Relaxed point defects in Cd2TeS (I-42d)

Each is one defect in a periodic cell, named by the atoms that it adds and removes. Nearby atoms may have rearranged, and its site needn't be the most stable one. Unless it was free, the lattice is the bulk crystal's, which may come from another functional.

One S vacancy (Cd24S11Te12, charge +2), relaxed in r2SCAN:
47
Lattice="3.1091 -9.3274 -6.1895 3.1091 9.3274 -6.1895 9.3274 -3.1091 6.1895" pbc="T T T"
Te 6.124 -3.142 -9.349
Cd 8.162 -1.728 -8.226
Cd 4.231 1.744 -8.21
Cd 4.684 -4.958 -7.725
S 6.219 -6.255 -6.195
Te 9.214 -3.091 -6.108
Te 3.118 3.094 -6.117
Cd 11.066 -1.5 -4.772
Cd 4.877 -7.833 -4.711
Cd 13.751 -4.621 -4.704
Cd 4.907 4.705 -4.679
Cd 7.485 -4.759 -4.602
Cd 4.468 -1.986 -4.215
Cd 7.962 1.976 -4.135
S 6.318 -9.29 -3.186
S 12.31 -3.131 -3.204
Te 3.184 -6.189 -3.148
Te 9.341 -6.221 -3.104
Te 3.089 0.062 -3.058
S 12.456 3.086 -3.096
Te 9.313 6.198 -3.09
S 6.228 -3.217 -2.993
Te 9.389 -0.063 -3.022
S 6.179 3.244 -2.999
Cd 10.885 -10.66 -1.605
Cd 7.849 -8.029 -1.566
Cd 10.807 -4.395 -1.56
Cd 1.519 -1.766 -1.543
Cd 7.741 -1.787 -1.508
Cd 4.712 1.777 -1.51
Cd 10.931 1.796 -1.496
Cd 4.635 -4.496 -1.418
Cd 7.77 4.536 -1.419
Te 12.425 -6.207 -0.111
S 9.376 -9.33 -0.022
Te 6.272 -6.27 -0.017
S 3.105 -3.069 -0.001
S 9.3 -3.119 0.015
Te 6.285 0.041 -0.006
S 9.334 3.115 -0.011
Cd 10.678 -7.739 1.502
Cd 10.599 -1.582 1.541
Cd 4.546 -1.55 1.471
Cd 8.007 -4.676 1.573
Cd 8.042 1.579 1.561
S 9.342 0.002 3.085
Te 9.299 -3.104 6.161

One Te vacancy (Cd24S12Te11, charge +2), relaxed in r2SCAN:
47
Lattice="3.1091 -9.3274 -6.1895 3.1091 9.3274 -6.1895 9.3274 -3.1091 6.1895" pbc="T T T"
Te 6.267 -3.066 -9.329
Te 6.178 3.071 -9.302
Cd 4.675 -4.818 -7.726
Cd 7.744 -1.275 -7.714
Cd 4.66 1.288 -7.701
S 6.248 -6.173 -6.219
Te 9.315 -3.08 -6.23
S 6.21 0.009 -6.156
S 12.431 -0.006 -6.177
S 6.248 6.174 -6.163
Te 9.328 3.101 -6.145
Cd 11.053 -1.561 -4.658
Cd 4.875 4.602 -4.667
Cd 7.584 -4.597 -4.649
Cd 4.872 -1.524 -4.612
Cd 7.542 1.549 -4.607
Cd 5.246 -7.435 -4.328
Cd 13.426 -4.991 -4.335
S 6.249 -9.351 -3.091
Te 9.325 -6.228 -3.112
S 6.188 -3.116 -3.101
S 12.42 -3.085 -3.107
Te 9.324 -0.007 -3.095
Te 3.058 0.052 -3.057
S 6.21 3.112 -3.088
S 12.435 3.081 -3.106
Te 9.369 6.166 -3.066
Cd 10.573 -10.32 -1.891
Cd 1.891 -2.119 -1.855
Cd 10.847 -4.425 -1.555
Cd 7.766 -1.797 -1.587
Cd 10.9 1.724 -1.555
Cd 7.759 -7.962 -1.506
Cd 4.703 -4.494 -1.544
Cd 4.702 1.778 -1.527
Cd 7.724 4.445 -1.534
S 9.323 3.091 -0.053
Te 12.437 -6.174 -0.005
S 9.313 -3.103 -0.021
Te 6.217 -0.033 -0.023
Te 12.433 -0.029 -0.006
Cd 10.681 -7.758 1.487
Cd 8.04 -4.661 1.515
Cd 4.487 -1.574 1.542
Cd 10.62 -1.559 1.51
Cd 7.966 1.54 1.486
S 9.363 0.046 3.08

One Te vacancy (Cd24S12Te11, charge -2), relaxed in r2SCAN:
47
Lattice="3.1091 -9.3274 -6.1895 3.1091 9.3274 -6.1895 9.3274 -3.1091 6.1895" pbc="T T T"
Te 6.148 -2.91 -9.487
Cd 4.635 -4.828 -7.954
Cd 7.79 -1.337 -7.778
Cd 4.679 1.324 -7.827
Cd 13.808 -2.235 -6.726
S 6.185 -6.126 -6.325
Te 9.334 -3.136 -6.218
S 6.207 -0.016 -6.215
S 12.471 -0.036 -6.092
Cd 4.832 -8.11 -5.081
Cd 13.826 -4.342 -5.01
Cd 7.53 -4.712 -4.688
Cd 4.834 -1.567 -4.674
Cd 7.539 1.581 -4.7
Cd 4.853 4.753 -4.706
Cd 11.046 -1.543 -4.575
Te 3.219 -6.403 -3.308
S 6.202 3.168 -3.173
S 6.255 -9.323 -3.074
Te 9.33 -6.254 -3.125
S 6.196 -3.13 -3.135
S 12.375 -3.138 -3.061
Te 3.053 -0.01 -3.133
Te 9.251 0.024 -3.064
Cd 4.607 -4.525 -1.653
Cd 4.614 1.83 -1.656
Cd 10.937 1.857 -1.642
Cd 7.835 4.441 -1.634
Cd 7.854 -8.086 -1.53
Cd 10.835 -4.454 -1.525
Cd 7.686 -1.782 -1.517
Cd 1.83 -0.877 -0.634
S 3.155 -3.094 -0.052
Te 12.465 0.013 -0.08
Te 12.418 -6.263 -0.031
Te 6.248 -6.222 -0.047
S 9.282 -3.101 0.001
Te 6.145 0.048 -0.016
S 9.319 3.068 -0.047
Cd 10.632 -1.479 1.526
Cd 8.074 1.484 1.546
Cd 8.051 -4.739 1.598
Cd 4.478 -1.603 1.613
Cd 10.64 -7.754 1.657
Te 6.353 -3.062 3.13
S 9.276 -0.081 3.119
S 9.456 -6.115 3.18

One Te vacancy (Cd24S12Te11, charge -1, atomic moments summing to 0.5 μB), relaxed in r2SCAN:
47
Lattice="3.1091 -9.3274 -6.1895 3.1091 9.3274 -6.1895 9.3274 -3.1091 6.1895" pbc="T T T"
Te 6.12 -2.939 -9.471
Cd 4.616 -4.86 -7.911
Cd 7.747 -1.338 -7.783
Cd 4.673 1.344 -7.805
S 6.149 -6.207 -6.296
Te 9.294 -3.135 -6.221
S 12.521 -0.069 -6.152
S 6.181 -0.014 -6.198
Cd 4.774 -8.101 -5.045
Cd 13.841 -4.351 -5.001
Cd 7.491 -4.726 -4.682
Cd 7.543 1.57 -4.693
Cd 4.852 4.741 -4.684
Cd 4.817 -1.569 -4.642
Cd 11.036 -1.515 -4.637
Te 3.197 -6.364 -3.274
S 12.433 -3.102 -3.159
S 6.198 3.152 -3.156
S 6.208 -9.335 -3.136
Te 9.334 -6.246 -3.142
S 6.192 -3.127 -3.117
Te 3.022 -0.012 -3.068
Te 9.286 0.037 -3.069
Cd 7.837 -8.075 -1.568
Cd 4.591 -4.478 -1.61
Cd 10.885 -4.445 -1.592
Cd 4.641 1.8 -1.626
Cd 10.957 1.863 -1.625
Cd 7.801 4.435 -1.607
Cd 7.733 -1.794 -1.533
Cd 1.571 -0.999 -0.776
Cd 10.965 -11.424 -0.732
Te 6.251 -6.218 -0.041
Te 12.416 -6.244 -0.034
S 9.331 -3.118 -0.021
S 3.11 -3.03 -0.01
Te 6.212 0.039 -0.007
Te 12.441 0.002 -0.043
S 9.353 3.112 -0.024
Cd 10.631 -7.746 1.639
Cd 8.085 -4.737 1.585
Cd 4.533 -1.584 1.614
Cd 10.612 -1.497 1.555
Cd 8.102 1.49 1.585
S 9.484 -6.088 3.215
Te 6.369 -3.095 3.174
S 9.243 -0.132 3.187

One Cd vacancy (Cd23S12Te12, charge -1, atomic moments summing to 0.6 μB), relaxed in r2SCAN:
47
Lattice="3.1091 -9.3274 -6.1895 3.1091 9.3274 -6.1895 9.3274 -3.1091 6.1895" pbc="T T T"
Te 6.194 -3.069 -9.307
S 9.261 0.03 -9.303
Cd 7.847 -1.33 -7.761
Cd 4.701 1.286 -7.786
Cd 4.729 -4.914 -7.736
S 6.106 -6.285 -6.168
S 6.22 -0.031 -6.18
Te 3.159 3.098 -6.228
Te 9.308 -3.145 -6.14
Te 3.281 -9.038 -5.928
Cd 13.841 -4.563 -4.757
Cd 7.453 -4.774 -4.707
Cd 11.114 -1.562 -4.657
Cd 7.545 1.559 -4.654
Cd 4.853 -1.573 -4.646
Cd 4.884 4.703 -4.627
Te 3.186 -6.441 -3.283
Te 9.286 -6.24 -3.089
S 6.199 -3.14 -3.114
S 12.425 -3.136 -3.107
Te 3.096 0.022 -3.076
Te 9.32 -0.013 -3.092
S 6.219 3.118 -3.099
Cd 7.74 -8.111 -1.597
Cd 4.628 -4.538 -1.637
Cd 10.858 -4.465 -1.576
Cd 10.88 1.777 -1.552
Cd 7.773 4.467 -1.551
Cd 10.951 -10.678 -1.471
Cd 7.725 -1.79 -1.545
Cd 4.603 1.878 -1.497
Cd 1.522 -1.655 -1.409
S 9.341 -9.309 0.026
Te 6.231 -6.238 -0.024
Te 12.415 -6.235 -0.019
S 3.132 -3.128 -0.032
S 9.322 -3.11 -0.011
Te 6.186 0.009 -0.016
S 9.345 3.126 -0.002
Cd 7.995 -4.675 1.548
Cd 10.66 -1.548 1.538
Cd 7.973 1.562 1.544
Cd 10.697 -7.79 1.618
Cd 4.379 -1.497 1.605
Te 6.258 -3.084 3.111
S 9.332 0.012 3.077
S 9.369 -6.171 3.159

One interstitial S atom (Cd24S13Te12, charge -2), relaxed in r2SCAN:
49
Lattice="3.1091 -9.3274 -6.1895 3.1091 9.3274 -6.1895 9.3274 -3.1091 6.1895" pbc="T T T"
S 9.336 0.004 -9.253
Te 6.154 3.142 -9.189
Te 6.294 -3.099 -8.945
Cd 4.744 1.088 -7.758
Cd 4.668 -4.937 -7.668
Cd 7.896 -1.311 -7.59
Te 3.136 -9.017 -6.159
Te 3.11 -3.117 -6.181
S 12.398 -0.009 -6.199
Te 9.22 3.073 -6.203
S 6.279 -6.219 -6.126
Te 9.426 -3.09 -6.086
S 6.293 -0.048 -6.077
Cd 13.933 -4.836 -4.796
Cd 4.655 4.715 -4.796
Cd 7.601 -4.641 -4.627
Cd 4.846 -1.551 -4.603
Cd 11.239 -1.595 -4.56
Cd 4.896 -7.665 -4.528
Cd 7.502 1.592 -4.54
S 12.544 -3.28 -3.186
S 6.066 3.146 -3.154
S 6.242 -3.101 -3.101
Te 9.37 0.003 -3.113
Te 9.29 -6.22 -3.007
Te 3.052 -0.112 -2.973
Te 9.373 6.192 -3.029
Cd 10.896 -10.552 -1.584
Cd 10.932 -4.418 -1.562
Cd 7.777 -1.724 -1.568
Cd 4.636 1.759 -1.562
Cd 7.624 4.429 -1.61
Cd 7.72 -7.994 -1.486
Cd 4.669 -4.391 -1.546
Cd 1.405 -1.85 -1.465
Cd 10.892 1.765 -1.544
S 9.289 -3.126 -0.066
Te 12.432 -0.427 -0.059
S 9.044 3.097 -0.053
Te 6.188 -0.013 0.006
S 12.352 3.017 0.002
S 3.276 -3.103 0.062
Cd 7.915 -4.663 1.424
Cd 10.648 -7.795 1.509
Cd 10.635 -1.688 1.601
Cd 4.495 -1.59 1.625
Cd 7.915 1.577 1.554
S 9.268 -6.206 2.821
S 9.356 0.045 3.039

One interstitial Te atom (Cd24S12Te13, charge -2), loosely relaxed in r2SCAN:
49
Lattice="3.1091 -9.3274 -6.1895 3.1091 9.3274 -6.1895 9.3274 -3.1091 6.1895" pbc="T T T"
Te 6.075 -0.449 -11.995
Te 6.608 -3.211 -8.858
Cd 4.789 1.342 -7.784
Cd 8.045 -1.199 -7.702
Cd 4.53 -5.144 -7.616
Te 3.156 -3.134 -6.165
S 6.343 0.021 -6.234
S 6.353 -6.263 -6.101
Te 9.476 -3.057 -6.128
S 12.462 0.014 -6.113
Cd 4.837 -7.879 -4.836
Cd 4.75 4.8 -4.785
Cd 7.597 -4.595 -4.665
Cd 5.047 -1.587 -4.722
Cd 7.603 1.567 -4.647
Cd 11.26 -1.642 -4.539
Cd 13.754 -5.223 -4.293
Te 3.182 -0.1 -3.351
S 6.1 3.121 -3.333
Te 3.203 -6.225 -3.188
S 6.33 -9.196 -3.145
S 6.28 -3.096 -3.085
Te 9.399 -0.007 -3.142
Te 9.304 -6.091 -3.047
S 12.57 -3.217 -3.034
Cd 7.557 4.712 -2.017
Cd 4.471 1.85 -1.803
Cd 4.682 -4.432 -1.587
Cd 7.842 -1.737 -1.564
Cd 1.529 -1.595 -1.596
Cd 7.867 -7.961 -1.533
Cd 10.95 -4.401 -1.475
Cd 10.769 1.886 -1.508
Cd 10.833 -10.94 -1.215
S 9.112 3.503 -0.526
Te 6.075 0.063 -0.285
Te 12.492 -0.006 -0.192
S 3.119 -3.051 -0.107
Te 6.268 -6.177 0
S 9.369 -3.023 0.018
Cd 7.5 2.087 0.913
Cd 4.397 -1.422 1.401
Cd 10.679 -7.713 1.606
Cd 8.031 -4.586 1.554
Cd 10.575 -1.346 1.623
Te 9.81 1.45 2.152
Te 6.246 -2.871 2.917
S 9.31 -6.166 3.096
S 10.012 -1.325 4.139

One interstitial Te atom (Cd24S12Te13, charge -1, atomic moments summing to 0.7 μB), loosely relaxed in r2SCAN:
49
Lattice="3.1091 -9.3274 -6.1895 3.1091 9.3274 -6.1895 9.3274 -3.1091 6.1895" pbc="T T T"
Te 6.149 -0.322 -12.102
Te 6.499 -3.114 -9.023
Cd 4.831 1.302 -7.853
Cd 7.991 -1.217 -7.708
Cd 4.693 -4.968 -7.56
Te 3.253 3.072 -6.403
Te 3.139 -3.096 -6.168
S 6.326 0.024 -6.219
S 6.393 -6.243 -6.106
Te 9.42 -3.069 -6.143
S 12.402 0.029 -6.091
Cd 4.897 -7.836 -4.794
Cd 4.812 4.746 -4.764
Cd 4.986 -1.533 -4.699
Cd 7.598 1.586 -4.654
Cd 7.579 -4.577 -4.617
Cd 13.723 -5.137 -4.453
Cd 11.184 -1.616 -4.535
Te 3.127 -0.043 -3.283
S 6.162 3.148 -3.251
Te 3.218 -6.211 -3.205
S 6.317 -9.225 -3.13
S 12.559 -3.211 -3.102
S 6.238 -3.063 -3.093
Te 9.366 0.017 -3.113
Te 9.287 -6.101 -3.032
Cd 7.644 4.668 -1.867
Cd 4.525 1.857 -1.776
Cd 4.678 -4.426 -1.585
Cd 1.549 -1.666 -1.585
Cd 7.823 -1.745 -1.57
Cd 7.824 -7.963 -1.521
Cd 10.963 -4.4 -1.53
Cd 10.857 1.826 -1.519
Cd 10.745 -10.893 -1.211
S 9.202 3.389 -0.366
Te 6.052 0.016 -0.265
S 3.125 -3.066 -0.082
Te 6.252 -6.169 -0.002
S 9.351 -3.076 -0.028
Cd 7.46 1.975 1.019
Cd 8.038 -4.619 1.546
Cd 4.404 -1.466 1.451
Cd 10.643 -1.459 1.488
Cd 10.685 -7.732 1.584
Te 9.809 1.214 2.123
Te 6.253 -2.939 2.953
S 9.33 -6.182 3.088
S 9.861 -1.024 4.069

Cd in place of one S atom (Cd25S11Te12, charge +4), relaxed in r2SCAN:
48
Lattice="3.1091 -9.3274 -6.1895 3.1091 9.3274 -6.1895 9.3274 -3.1091 6.1895" pbc="T T T"
Te 6.103 -3.15 -9.328
Cd 4.28 1.679 -8.368
Cd 8.155 -1.724 -8.237
Cd 4.67 -4.96 -7.693
S 6.201 -6.218 -6.147
Te 9.186 -3.119 -6.144
Cd 11.089 -1.55 -4.853
Cd 4.9 -7.869 -4.712
Cd 13.807 -4.623 -4.745
Cd 4.873 4.887 -4.719
Cd 7.5 -4.75 -4.556
Cd 4.622 1.708 -4.43
Cd 4.426 -2.052 -4.178
Cd 8.106 1.97 -4.133
S 12.312 -3.18 -3.279
S 6.33 -9.317 -3.202
Te 3.215 -6.204 -3.183
Te 9.328 6.139 -3.167
Te 9.351 -6.232 -3.11
S 6.17 3.192 -3.067
S 6.236 -3.206 -2.987
Te 9.445 -0.131 -3.042
Te 3.052 0.042 -2.92
Cd 10.883 -10.709 -1.68
Cd 10.802 1.925 -1.697
Cd 7.898 -8.087 -1.611
Cd 10.833 -4.412 -1.605
Cd 4.692 -4.56 -1.45
Cd 7.773 -1.824 -1.526
Cd 1.361 -1.996 -1.419
Cd 7.879 4.629 -1.341
Cd 4.788 1.806 -1.219
S 9.41 -9.392 -0.075
Te 6.318 -6.326 -0.071
Te 12.436 -6.183 -0.119
S 3.178 -3.082 -0.061
Te 12.412 -0.031 -0.074
S 9.337 -3.148 -0.018
Te 6.371 -0.02 0.031
S 9.364 3.086 -0.017
Cd 10.725 -7.815 1.415
Cd 8.032 -4.711 1.491
Cd 10.499 -1.592 1.541
Cd 4.548 -1.546 1.472
Cd 8.059 1.591 1.593
S 9.383 -6.293 3.001
S 9.364 0.007 3.094
Te 9.341 -3.107 6.102

Cd in place of one S atom (Cd25S11Te12, charge -2), relaxed in r2SCAN:
48
Lattice="3.1091 -9.3274 -6.1895 3.1091 9.3274 -6.1895 9.3274 -3.1091 6.1895" pbc="T T T"
Te 6.18 -3.253 -9.52
Cd 7.304 -0.928 -8.302
Cd 5.027 0.949 -8.282
Cd 4.617 -4.782 -7.73
Te 9.01 -2.787 -6.412
Te 3.414 2.769 -6.356
S 6.236 -6.096 -6.222
Te 15.476 -3.057 -6.129
Te 3.111 -3.017 -6.141
S 6.23 6.138 -6.129
Cd 6.19 -0.008 -5.955
Te 9.379 2.98 -5.997
Cd 10.942 -1.516 -4.818
Cd 4.897 -7.627 -4.711
Cd 13.666 -4.74 -4.73
Cd 7.594 -4.508 -4.698
Cd 4.926 4.439 -4.701
Cd 4.941 -1.638 -4.309
Cd 7.538 1.535 -4.302
S 6.264 -9.247 -3.267
S 12.299 -3.119 -3.331
Te 3.101 -6.053 -3.213
Te 9.328 -6.136 -3.138
Te 9.353 6.203 -3.07
S 12.436 3.076 -2.986
S 6.264 -3.291 -2.858
Te 9.446 -0.059 -2.926
Te 3.01 -0.033 -2.902
S 6.22 3.205 -2.874
Cd 10.91 -10.608 -1.602
Cd 7.731 -7.934 -1.602
Cd 10.937 -4.379 -1.56
Cd 7.832 -1.844 -1.471
Cd 4.642 1.773 -1.487
Cd 4.7 -4.629 -1.365
Cd 1.491 -1.826 -1.385
Cd 11.046 1.635 -1.388
Cd 7.685 4.648 -1.383
S 9.285 -9.314 -0.093
S 9.278 3.053 -0.098
Te 6.25 -0.021 0.009
S 9.415 -3.117 0.076
Cd 10.558 -7.665 1.42
Cd 4.477 -1.601 1.532
Cd 10.821 -1.533 1.529
Cd 8.06 -4.706 1.566
Cd 7.992 1.577 1.563
S 9.389 0.02 3.046

Cd in place of one S atom (Cd25S11Te12, charge -4), relaxed in r2SCAN:
48
Lattice="3.1091 -9.3274 -6.1895 3.1091 9.3274 -6.1895 9.3274 -3.1091 6.1895" pbc="T T T"
Te 6.264 -3.046 -9.251
Cd 5.107 0.993 -7.832
Cd 4.65 -4.702 -7.653
Cd 7.352 -0.692 -7.587
Te 9.294 -3.091 -6.419
S 6.227 -6.151 -6.156
S 12.371 0.008 -6.228
Te 15.484 -3.072 -6.12
S 6.23 6.197 -6.139
Te 3.186 -2.974 -5.967
Te 9.205 2.905 -5.96
Cd 4.316 -0.009 -5.378
Cd 6.419 -1.818 -5.055
Cd 6.95 1.087 -5.026
Cd 10.959 -1.593 -4.722
Cd 4.877 -7.69 -4.593
Cd 7.701 -4.659 -4.65
Cd 13.726 -4.735 -4.612
Cd 4.81 4.622 -4.596
S 6.274 -9.274 -3.167
S 12.431 -3.039 -3.237
Te 9.261 0.064 -3.176
Te 3.061 -6.079 -3.135
S 6.249 3.081 -3.129
S 12.383 3.144 -3.07
Te 9.415 -6.137 -2.97
Te 2.875 0.11 -2.87
S 6.396 -3.323 -2.829
Cd 10.859 -10.634 -1.551
Cd 10.813 1.757 -1.573
Cd 4.661 1.874 -1.576
Cd 7.772 4.422 -1.599
Cd 7.696 -7.913 -1.54
Cd 11.124 -4.315 -1.471
Cd 7.943 -1.781 -1.536
Cd 4.723 -4.573 -1.392
Cd 1.458 -1.848 -1.421
Te 6.247 0.02 -0.057
Te 12.468 0.064 -0.145
S 9.279 3.09 0.007
S 9.475 -3.046 0.071
Cd 10.575 -7.677 1.448
Cd 8.014 -4.699 1.396
Cd 4.469 -1.515 1.529
Cd 10.712 -1.33 1.577
Cd 7.924 1.589 1.579
Te 6.273 -3.108 3.034
S 9.305 0.125 3.169

Cd in place of one S atom (Cd25S11Te12, charge -1, atomic moments summing to 0.5 μB), relaxed in r2SCAN:
48
Lattice="3.1091 -9.3274 -6.1895 3.1091 9.3274 -6.1895 9.3274 -3.1091 6.1895" pbc="T T T"
Te 6.17 -3.258 -9.529
Cd 7.299 -0.954 -8.317
Cd 5.011 0.949 -8.292
Cd 4.63 -4.789 -7.732
Te 9.014 -2.78 -6.418
Te 3.4 2.767 -6.36
S 6.246 -6.096 -6.219
Te 15.484 -3.069 -6.136
Te 3.151 -2.997 -6.139
S 6.22 6.154 -6.142
Cd 6.198 0.005 -5.955
Te 9.331 2.979 -6.01
Cd 10.963 -1.513 -4.837
Cd 4.909 -7.644 -4.727
Cd 13.664 -4.739 -4.736
Cd 7.609 -4.517 -4.699
Cd 4.918 4.453 -4.716
Cd 4.913 -1.615 -4.247
Cd 7.563 1.513 -4.225
S 6.257 -9.249 -3.253
S 12.294 -3.125 -3.328
Te 3.118 -6.076 -3.218
Te 9.331 -6.146 -3.127
Te 9.339 6.215 -3.067
S 12.436 3.076 -3.016
S 6.271 -3.275 -2.875
Te 9.469 -0.088 -2.915
Te 3.006 -0.002 -2.901
S 6.215 3.211 -2.896
Cd 10.914 -10.618 -1.598
Cd 7.727 -7.935 -1.596
Cd 10.929 -4.39 -1.558
Cd 7.831 -1.848 -1.456
Cd 4.655 1.783 -1.483
Cd 4.683 -4.605 -1.385
Cd 1.489 -1.822 -1.408
Cd 11.047 1.643 -1.397
Cd 7.685 4.643 -1.39
S 9.314 -9.285 -0.086
S 9.278 3.05 -0.102
Te 6.249 -0.019 0.007
S 9.395 -3.146 0.089
Cd 10.605 -7.673 1.444
Cd 4.471 -1.591 1.529
Cd 10.798 -1.529 1.521
Cd 8.015 -4.706 1.584
Cd 7.993 1.569 1.559
S 9.387 0.02 3.055

Cd in place of one S atom (Cd25S11Te12, charge -3, atomic moments summing to 0.5 μB), relaxed in r2SCAN:
48
Lattice="3.1091 -9.3274 -6.1895 3.1091 9.3274 -6.1895 9.3274 -3.1091 6.1895" pbc="T T T"
Te 6.265 -2.89 -9.155
Cd 4.84 1.126 -7.764
Cd 4.669 -4.706 -7.717
Cd 7.35 -0.395 -7.545
Te 9.139 -3.016 -6.413
S 6.234 -6.177 -6.23
Te 15.496 -3.073 -6.17
S 12.341 -0.009 -6.234
Te 3.148 3.245 -6.247
S 6.208 6.218 -6.147
Te 3.113 -3.092 -6.011
Te 9.28 2.986 -5.992
Cd 4.354 -0.354 -5.526
Cd 7.134 1.115 -5.045
Cd 10.919 -1.608 -4.754
Cd 4.883 -7.694 -4.661
Cd 7.712 -4.756 -4.683
Cd 6.579 -1.69 -4.677
Cd 13.742 -4.708 -4.629
Cd 4.789 4.735 -4.511
S 12.371 -3.056 -3.261
S 6.269 -9.246 -3.206
S 6.243 3.049 -3.211
Te 3.046 -6.148 -3.131
Te 9.298 0.041 -3.112
S 12.388 3.137 -3.074
Te 9.435 -6.199 -3.017
Te 2.986 0.036 -2.98
S 6.494 -3.452 -2.773
Cd 10.859 -10.618 -1.56
Cd 7.694 -7.916 -1.568
Cd 4.681 1.828 -1.625
Cd 7.657 4.452 -1.597
Cd 11.079 -4.387 -1.508
Cd 1.497 -1.811 -1.48
Cd 7.968 -1.822 -1.467
Cd 10.819 1.807 -1.534
Cd 4.649 -4.578 -1.4
Te 6.266 0.006 -0.075
S 9.252 3.154 -0.02
S 9.508 -3.089 0.102
Cd 10.534 -7.759 1.497
Cd 8.005 -4.645 1.479
Cd 4.467 -1.501 1.51
Cd 7.976 1.567 1.537
Cd 10.751 -1.373 1.595
Te 6.214 -3.092 3.079
S 9.327 0.098 3.141

Cd in place of one Te atom (Cd25S12Te11, charge +2), relaxed in r2SCAN:
48
Lattice="3.1091 -9.3274 -6.1895 3.1091 9.3274 -6.1895 9.3274 -3.1091 6.1895" pbc="T T T"
Te 6.26 -3.084 -9.299
S 9.342 -0.014 -9.271
Te 6.164 3.07 -9.293
Cd 4.657 -4.825 -7.719
Cd 7.739 -1.285 -7.705
Cd 4.652 1.282 -7.696
S 6.243 -6.176 -6.217
Te 9.334 -3.079 -6.231
S 12.432 -0.011 -6.171
Te 9.3 3.096 -6.175
S 6.218 6.169 -6.158
S 6.196 -0.006 -6.15
Cd 7.583 -4.595 -4.66
Cd 11.071 -1.57 -4.639
Cd 4.862 -1.537 -4.595
Cd 7.538 1.541 -4.619
Cd 4.861 4.603 -4.644
Cd 13.613 -4.853 -4.475
Cd 5.211 -7.444 -4.344
Te 9.317 -6.218 -3.112
S 6.191 -3.122 -3.099
S 12.449 -3.1 -3.122
Te 9.311 -0.022 -3.106
S 6.202 3.093 -3.092
S 12.419 3.087 -3.096
Te 3.052 0.032 -3.044
Cd 10.642 -10.38 -1.807
Cd 1.73 -1.964 -1.668
Cd 4.667 -4.47 -1.56
Cd 10.877 -4.437 -1.578
Cd 7.768 -1.811 -1.579
Cd 10.878 1.694 -1.561
Cd 7.775 -7.967 -1.513
Cd 4.688 1.766 -1.526
Cd 7.711 4.424 -1.544
Cd 11.589 5.467 -0.849
Te 12.433 -6.176 0.004
S 9.335 -3.114 -0.032
Te 6.226 -0.035 -0.017
Te 12.429 -0.03 0
S 9.315 3.08 -0.044
Cd 10.687 -7.759 1.499
Cd 8.04 -4.695 1.458
Cd 10.634 -1.573 1.519
Cd 4.415 -1.524 1.497
Cd 7.962 1.535 1.528
Te 6.236 -3.154 3.062
S 9.362 0.02 3.091

Cd in place of one Te atom (Cd25S12Te11, charge +4), relaxed in r2SCAN:
48
Lattice="3.1091 -9.3274 -6.1895 3.1091 9.3274 -6.1895 9.3274 -3.1091 6.1895" pbc="T T T"
Te 6.291 -3.023 -9.299
Te 6.154 3.134 -9.193
Cd 4.724 -4.75 -7.666
Cd 7.755 -1.221 -7.707
Cd 4.684 1.247 -7.67
S 6.25 -6.154 -6.184
Te 3.141 -2.988 -6.165
Te 9.314 -3.004 -6.201
S 12.421 0.025 -6.167
S 6.234 0.012 -6.123
Te 9.325 3.088 -6.133
S 6.302 6.169 -6.097
Te 3.2 2.99 -6.049
Cd 7.583 -4.569 -4.663
Cd 11.103 -1.556 -4.644
Cd 4.911 -1.489 -4.557
Cd 7.516 1.583 -4.602
Cd 4.884 4.658 -4.608
Cd 5.191 -7.334 -4.281
Cd 13.416 -5.011 -4.241
Te 9.282 -0.04 -3.157
S 6.235 -9.255 -3.061
Te 9.35 -6.145 -3.105
S 6.207 -3.114 -3.087
S 12.449 -3.054 -3.099
S 6.183 3.1 -3.074
Te 3.081 0.047 -2.99
S 12.424 3.092 -2.997
Cd 10.625 -10.229 -1.845
Cd 1.989 -2.144 -1.815
Cd 10.724 4.418 -1.714
Cd 7.793 -1.83 -1.596
Cd 7.539 4.523 -1.551
Cd 7.807 -7.899 -1.521
Cd 4.759 -4.457 -1.512
Cd 10.895 -4.38 -1.547
Cd 10.933 1.332 -1.491
Cd 4.694 1.793 -1.467
S 9.342 3.119 -0.07
S 9.389 -3.037 -0.02
Te 6.292 -0.017 -0.026
Cd 8.104 -4.683 1.308
Cd 10.84 -7.846 1.388
Cd 4.27 -1.276 1.361
Cd 10.633 -1.571 1.62
Cd 7.914 1.501 1.631
Te 6.278 -3.03 3.011
S 9.423 0.094 3.135

Cd in place of one Te atom (Cd25S12Te11, charge -2), relaxed in r2SCAN:
48
Lattice="3.1091 -9.3274 -6.1895 3.1091 9.3274 -6.1895 9.3274 -3.1091 6.1895" pbc="T T T"
Te 6.099 -2.945 -9.517
Cd 4.745 -4.785 -7.914
Cd 7.766 -1.312 -7.92
Cd 4.646 1.324 -7.805
S 6.33 -6.098 -6.365
Te 9.315 -3.077 -6.288
S 6.224 -0.034 -6.266
S 12.31 0.132 -6.132
S 6.466 6.012 -6.078
Cd 4.572 -7.774 -5.498
Cd 13.298 -4.515 -4.917
Cd 7.598 -4.65 -4.689
Cd 4.887 -1.587 -4.718
Cd 11.066 -1.542 -4.664
Cd 7.537 1.525 -4.705
Cd 4.815 4.686 -4.657
S 6.103 -9.266 -3.309
Te 3.163 -6.353 -3.22
S 6.213 3.109 -3.172
Te 9.298 -6.256 -3.109
S 6.21 -3.152 -3.133
Te 3.138 -0.068 -3.137
Te 9.275 -0.012 -3.077
S 12.258 -3.112 -3.005
Cd 7.641 -8.072 -1.673
Cd 7.799 4.459 -1.662
Cd 4.699 -4.62 -1.627
Cd 4.695 1.747 -1.638
Cd 10.892 1.828 -1.567
Cd 10.79 -4.498 -1.456
Cd 7.725 -1.815 -1.534
Cd 1.806 -1.704 -1.117
Cd 11.319 -10.36 -0.829
S 9.09 2.903 -0.081
Cd 12.166 5.79 -0.133
Te 6.288 -6.253 0.035
Te 12.42 -6.3 -0.015
Te 6.098 -0.1 -0.007
Te 12.403 -0.035 -0.024
S 9.246 -3.141 0.059
Cd 10.638 -1.587 1.576
Cd 7.899 1.379 1.559
Cd 10.606 -7.756 1.674
Cd 7.953 -4.666 1.714
Cd 4.505 -1.671 1.749
S 9.325 -0.027 3.119
S 9.418 -6.154 3.212
Te 6.429 -2.977 3.367
